Relaxed crystal structures

Ta5S2 (I4/mmm), relaxed in optB88-vdW:
{"group": "I4/mmm", "cell": {"a": 3.314, "c": 22.142}, "sites": [["Ta", "2a", 0, 0, 0], ["Ta", "4e", 0, 0, 0.4269], ["Ta", "4e", 0, 0, 0.1512], ["S", "4e", 0, 0, 0.3033]]}

Ta9S2 (I4/mmm), relaxed in r2SCAN+rVV10:
{"group": "I4/mmm", "cell": {"a": 3.298, "c": 35.216}, "sites": [["Ta", "2a", 0, 0, 0], ["Ta", "4e", 0, 0, 0.454], ["Ta", "4e", 0, 0, 0.0935], ["Ta", "4e", 0, 0, 0.3611], ["Ta", "4e", 0, 0, 0.1873], ["S", "4e", 0, 0, 0.2844]]}

Ta4S (P4/nmm), relaxed in optB88-vdW:
{"group": "P4/nmm", "origin": 2, "cell": {"a": 3.314, "c": 16.142}, "sites": [["Ta", "2c", 0.25, 0.25, 0.0505], ["Ta", "2c", 0.25, 0.25, 0.8461], ["Ta", "2c", 0.25, 0.25, 0.2534], ["Ta", "2c", 0.25, 0.25, 0.6411], ["S", "2c", 0.25, 0.25, 0.4228]]}

Ta2S (P4/mmm), relaxed in r2SCAN+rVV10:
{"group": "P4/mmm", "cell": {"a": 3.304, "c": 18.66}, "sites": [["Ta", "1a", 0, 0, 0], ["Ta", "2h", 0.5, 0.5, 0.0882], ["S", "2g", 0, 0, 0.1419], ["S", "2h", 0.5, 0.5, 0.269], ["Ta", "2g", 0, 0, 0.3215], ["Ta", "2h", 0.5, 0.5, 0.4134], ["Ta", "1b", 0, 0, 0.5]]}

Ta9S (P4/mmm), relaxed in r2SCAN+rVV10:
{"group": "P4/mmm", "cell": {"a": 3.298, "c": 64.928}, "sites": [["Ta", "1a", 0, 0, 0], ["Ta", "2h", 0.5, 0.5, 0.0253], ["S", "2g", 0, 0, 0.0409], ["S", "2h", 0.5, 0.5, 0.0787], ["Ta", "2g", 0, 0, 0.0941], ["Ta", "2h", 0.5, 0.5, 0.1203], ["Ta", "2g", 0, 0, 0.1449], ["Ta", "2h", 0.5, 0.5, 0.1706], ["Ta", "2g", 0, 0, 0.1959], ["Ta", "2h", 0.5, 0.5, 0.2211], ["Ta", "2g", 0, 0, 0.2465], ["Ta", "2h", 0.5, 0.5, 0.2719], ["Ta", "2g", 0, 0, 0.2973], ["Ta", "2h", 0.5, 0.5, 0.3226], ["Ta", "2g", 0, 0, 0.348], ["Ta", "2h", 0.5, 0.5, 0.3733], ["Ta", "2g", 0, 0, 0.3986], ["Ta", "2h", 0.5, 0.5, 0.424], ["Ta", "2g", 0, 0, 0.4494], ["Ta", "2h", 0.5, 0.5, 0.4747], ["Ta", "1b", 0, 0, 0.5]]}

Ta7S (P4/nmm), relaxed in r2SCAN+rVV10:
{"group": "P4/nmm", "origin": 2, "cell": {"a": 3.297, "c": 25.845}, "sites": [["Ta", "2c", 0.25, 0.25, 0.0317], ["Ta", "2c", 0.25, 0.25, 0.9042], ["Ta", "2c", 0.25, 0.25, 0.1589], ["Ta", "2c", 0.25, 0.25, 0.7777], ["Ta", "2c", 0.25, 0.25, 0.287], ["Ta", "2c", 0.25, 0.25, 0.6512], ["Ta", "2c", 0.25, 0.25, 0.415], ["S", "2c", 0.25, 0.25, 0.5465]]}
